Relaxed crystal structures

IrSb7Te16F48 (P1), relaxed in r2SCAN+rVV10:
{"group": "P1", "cell": {"a": 10.965, "b": 11.012, "c": 11.88, "alpha": 91.13, "beta": 111.82, "gamma": 96}, "sites": [["Ir", "1a", 0.2381, 0.0787, 0.099], ["Sb", "1a", 0.2659, 0.4235, 0.4029], ["Sb", "1a", 0.9828, 0.8282, 0.3476], ["Sb", "1a", 0.017, 0.1729, 0.6513], ["Sb", "1a", 0.7324, 0.5782, 0.5989], ["Sb", "1a", 0.7678, 0.9211, 0.9036], ["Sb", "1a", 0.4836, 0.3302, 0.8474], ["Sb", "1a", 0.5175, 0.6711, 0.1515], ["Te", "1a", 0.5874, 0.2809, 0.2709], ["Te", "1a", 0.9076, 0.2161, 0.2295], ["Te", "1a", 0.6598, 0.1008, 0.1611], ["Te", "1a", 0.8348, 0.3964, 0.3386], ["Te", "1a", 0.3369, 0.0371, 0.5106], ["Te", "1a", 0.6616, 0.9657, 0.4836], ["Te", "1a", 0.4123, 0.8548, 0.4057], ["Te", "1a", 0.5871, 0.1472, 0.5902], ["Te", "1a", 0.0874, 0.7857, 0.7716], ["Te", "1a", 0.4081, 0.7239, 0.7325], ["Te", "1a", 0.1613, 0.6074, 0.6608], ["Te", "1a", 0.3341, 0.9014, 0.8449], ["Te", "1a", 0.8404, 0.5324, 0.0169], ["Te", "1a", 0.1623, 0.4643, 0.9826], ["Te", "1a", 0.9143, 0.3502, 0.9113], ["Te", "1a", 0.0891, 0.6447, 0.0911], ["F", "1a", 0.8171, 0.8807, 0.3219], ["F", "1a", 0.6827, 0.6181, 0.1764], ["F", "1a", 0.9417, 0.1146, 0.486], ["F", "1a", 0.557, 0.3868, 0.0132], ["F", "1a", 0.0674, 0.3279, 0.6064], ["F", "1a", 0.4323, 0.1749, 0.8913], ["F", "1a", 0.4065, 0.0224, 0.1224], ["F", "1a", 0.0969, 0.4764, 0.378], ["F", "1a", 0.6725, 0.5153, 0.4344], ["F", "1a", 0.8255, 0.984, 0.0679], ["F", "1a", 0.2978, 0.2274, 0.0533], ["F", "1a", 0.2035, 0.2709, 0.4449], ["F", "1a", 0.5676, 0.6322, 0.574], ["F", "1a", 0.4316, 0.3703, 0.43], ["F", "1a", 0.6963, 0.8625, 0.7384], ["F", "1a", 0.3116, 0.142, 0.264], ["F", "1a", 0.8188, 0.0758, 0.8581], ["F", "1a", 0.1867, 0.9285, 0.1472], ["F", "1a", 0.1519, 0.7763, 0.3707], ["F", "1a", 0.8486, 0.2254, 0.6304], ["F", "1a", 0.4252, 0.269, 0.6825], ["F", "1a", 0.5768, 0.7337, 0.3161], ["F", "1a", 0.0447, 0.981, 0.3057], ["F", "1a", 0.9547, 0.0199, 0.6924], ["F", "1a", 0.3179, 0.382, 0.8227], ["F", "1a", 0.1819, 0.1202, 0.6744], ["F", "1a", 0.4426, 0.6119, 0.9866], ["F", "1a", 0.0559, 0.8875, 0.5125], ["F", "1a", 0.5689, 0.8252, 0.1057], ["F", "1a", 0.9315, 0.6737, 0.3928], ["F", "1a", 0.9005, 0.5247, 0.6214], ["F", "1a", 0.5985, 0.9731, 0.8792], ["F", "1a", 0.1706, 0.0152, 0.9323], ["F", "1a", 0.3236, 0.4869, 0.5669], ["F", "1a", 0.7947, 0.7305, 0.5562], ["F", "1a", 0.706, 0.7681, 0.945], ["F", "1a", 0.0731, 0.1347, 0.0757], ["F", "1a", 0.9338, 0.8684, 0.9309], ["F", "1a", 0.1941, 0.3642, 0.2381], ["F", "1a", 0.8073, 0.6377, 0.7638], ["F", "1a", 0.3184, 0.5777, 0.3573], ["F", "1a", 0.6809, 0.4242, 0.6452], ["F", "1a", 0.6524, 0.2776, 0.8701], ["F", "1a", 0.3491, 0.7244, 0.1293], ["F", "1a", 0.9248, 0.7657, 0.1832], ["F", "1a", 0.0778, 0.2341, 0.8163], ["F", "1a", 0.5455, 0.4838, 0.8075], ["F", "1a", 0.4554, 0.5186, 0.194]]}

RhSb7Te16F48 (P1), relaxed in r2SCAN+rVV10:
{"group": "P1", "cell": {"a": 11.002, "b": 11.042, "c": 11.491, "alpha": 90.01, "beta": 111.65, "gamma": 96.87}, "sites": [["Rh", "1a", 0.2349, 0.0718, 0.1175], ["Sb", "1a", 0.2601, 0.4221, 0.4085], ["Sb", "1a", 0.9862, 0.8264, 0.3485], ["Sb", "1a", 0.0161, 0.1712, 0.6564], ["Sb", "1a", 0.733, 0.5794, 0.5966], ["Sb", "1a", 0.7638, 0.9216, 0.8989], ["Sb", "1a", 0.4884, 0.3312, 0.8462], ["Sb", "1a", 0.5205, 0.6691, 0.1449], ["Te", "1a", 0.5788, 0.2875, 0.2672], ["Te", "1a", 0.892, 0.2014, 0.2198], ["Te", "1a", 0.6472, 0.0853, 0.184], ["Te", "1a", 0.8285, 0.395, 0.3224], ["Te", "1a", 0.3324, 0.0475, 0.4737], ["Te", "1a", 0.6644, 0.9652, 0.4645], ["Te", "1a", 0.4144, 0.8481, 0.3994], ["Te", "1a", 0.5873, 0.1523, 0.5706], ["Te", "1a", 0.0904, 0.7885, 0.7857], ["Te", "1a", 0.4013, 0.7402, 0.7236], ["Te", "1a", 0.1613, 0.6128, 0.6688], ["Te", "1a", 0.3311, 0.9141, 0.8463], ["Te", "1a", 0.8484, 0.5325, 0.0238], ["Te", "1a", 0.1669, 0.4542, 0.989], ["Te", "1a", 0.9199, 0.3406, 0.9297], ["Te", "1a", 0.095, 0.6481, 0.081], ["F", "1a", 0.8194, 0.8772, 0.3162], ["F", "1a", 0.6867, 0.6199, 0.1753], ["F", "1a", 0.9326, 0.1132, 0.4863], ["F", "1a", 0.5616, 0.3902, 0.0163], ["F", "1a", 0.0594, 0.3278, 0.6061], ["F", "1a", 0.4396, 0.1775, 0.8996], ["F", "1a", 0.4105, 0.0236, 0.1648], ["F", "1a", 0.0941, 0.4736, 0.3889], ["F", "1a", 0.6739, 0.5171, 0.4275], ["F", "1a", 0.8149, 0.977, 0.0691], ["F", "1a", 0.3071, 0.2295, 0.0888], ["F", "1a", 0.2066, 0.268, 0.4597], ["F", "1a", 0.568, 0.6316, 0.5683], ["F", "1a", 0.4238, 0.3713, 0.4278], ["F", "1a", 0.6975, 0.8702, 0.7267], ["F", "1a", 0.2835, 0.132, 0.2992], ["F", "1a", 0.8157, 0.0793, 0.8565], ["F", "1a", 0.1799, 0.9127, 0.1557], ["F", "1a", 0.1567, 0.7778, 0.3791], ["F", "1a", 0.8483, 0.22, 0.6404], ["F", "1a", 0.4321, 0.265, 0.6787], ["F", "1a", 0.5762, 0.7303, 0.3144], ["F", "1a", 0.0509, 0.9824, 0.3103], ["F", "1a", 0.9588, 0.0165, 0.7019], ["F", "1a", 0.3218, 0.3785, 0.8192], ["F", "1a", 0.1786, 0.1224, 0.6699], ["F", "1a", 0.4502, 0.6109, 0.976], ["F", "1a", 0.05, 0.8842, 0.5177], ["F", "1a", 0.5725, 0.8254, 0.0996], ["F", "1a", 0.9321, 0.6701, 0.3915], ["F", "1a", 0.9005, 0.5271, 0.6223], ["F", "1a", 0.5942, 0.9716, 0.87], ["F", "1a", 0.1926, 0.0186, 0.9458], ["F", "1a", 0.3247, 0.4884, 0.5755], ["F", "1a", 0.7954, 0.7322, 0.5507], ["F", "1a", 0.7007, 0.7654, 0.9362], ["F", "1a", 0.067, 0.1216, 0.0751], ["F", "1a", 0.93, 0.872, 0.9289], ["F", "1a", 0.1792, 0.3582, 0.2412], ["F", "1a", 0.8054, 0.6394, 0.7657], ["F", "1a", 0.3096, 0.5746, 0.3527], ["F", "1a", 0.6814, 0.4242, 0.6449], ["F", "1a", 0.6569, 0.2797, 0.8726], ["F", "1a", 0.3524, 0.7206, 0.1187], ["F", "1a", 0.933, 0.7688, 0.1791], ["F", "1a", 0.0827, 0.23, 0.8263], ["F", "1a", 0.5481, 0.4847, 0.8015], ["F", "1a", 0.4577, 0.5165, 0.1909]]}

SbTe2F6 (P-1), relaxed in HSE06+D3:
{"group": "P-1", "cell": {"a": 5.478, "b": 8.025, "c": 8.388, "alpha": 72.36, "beta": 76.36, "gamma": 77.39}, "sites": [["Sb", "2i", 0.1099, 0.1787, 0.1595], ["Te", "2i", 0.3363, 0.554, 0.3104], ["Te", "2i", 0.4374, 0.2668, 0.562], ["F", "2i", 0.0498, 0.2049, 0.9416], ["F", "2i", 0.0836, 0.5998, 0.8258], ["F", "2i", 0.1797, 0.9303, 0.7361], ["F", "2i", 0.1786, 0.1528, 0.3796], ["F", "2i", 0.3121, 0.9533, 0.1649], ["F", "2i", 0.4017, 0.2885, 0.065]]}
